Crystal record: Ag2IrBr6 (R-3)

Ag2IrBr6 was built from Ag2IrCl6 (R-3; itself a constructed crystal) by replacing Cl by Br.

Method
We optimised the atoms and lattice with plane-wave r2SCAN+D3(BJ) in our DFT code, keeping the symmetry. We then ran the hybrid HISS (our DFT code) on the result. For comparison we relaxed it with the hybrid HSE06+D3(BJ) (our DFT code) and rVV10 (our DFT code).

Computing times, on virtual CPUs of a shared AMD EPYC server
Method | k-points | One run
r2SCAN+D3(BJ) (our DFT code) | 6×6×6 | 69 s on 1 CPU
rVV10 (our DFT code) | 6×6×6 | 44 s on 1 CPU
HISS (our DFT code) | 6×6×6 | 1.9 min on 8 CPUs
HSE06+D3(BJ) (our DFT code) | 6×6×6 | 2.1 min on 8 CPUs
One run is the wall time to compute the 9-atom cell from scratch, at fixed geometry with those k-points, plus any analysis of its bands, orbitals and charges, which differs between methods.

The formation energy's elemental references include the Br2 molecule. HSE06+D3(BJ) (our DFT code): In tests on layered crystals, this functional made a layer's own lattice about 1% too small, and put the layers about 3% too close. HSE06+D3(BJ) tends to make a metal's bands too wide and its moments too large, so a GGA is often nearer to measurement. HISS tends to make a metal's bands too wide and its moments too large, so a GGA is often nearer to measurement. HISS is a doubly range-separated hybrid on PBE, with exact exchange only at middle range. The density of states is a broadened average over interpolated bands, and can be 20% or more from the value at the Fermi level itself.

Properties
Formation energy (eV/atom): r2SCAN+D3(BJ) gives −0.563, HSE06+D3(BJ) gives −0.520, rVV10 gives −0.563
Volume per atom (Å³): r2SCAN+D3(BJ) gives 26.06, HSE06+D3(BJ) gives 24.89, rVV10 gives 26.57
Bulk modulus (GPa): r2SCAN+D3(BJ) gives 23, rVV10 gives 27
Density of states at E_F (states/eV per atom): r2SCAN+D3(BJ) gives 0.99, HSE06+D3(BJ) gives 0.73, rVV10 gives 0.96, HISS gives 0.83
Shear modulus (GPa): r2SCAN+D3(BJ) gives 8, rVV10 gives 10
Highest phonon at Γ (cm⁻¹): rVV10 gives 204

It has no band gap in r2SCAN+D3(BJ), and the states at the Fermi level are mainly Br p, Ir d and Ag d. It has none in HISS or HSE06+D3(BJ) either. BEEF-vdW in the program VASP disagrees on the volume per atom, giving 29.87 Å³.

Stability
At 0 K, rVV10 finds no imaginary vibration at the zone centre.

Structure
The crystal is trigonal, R-3 (No. 148, hexagonal axes), with a = 6.844 Å, c = 17.341 Å. Its sites are Br 18f (0.0144, 0.3031, 0.0828); Ag 6c (0, 0, 0.3256); Ir 3a (0, 0, 0).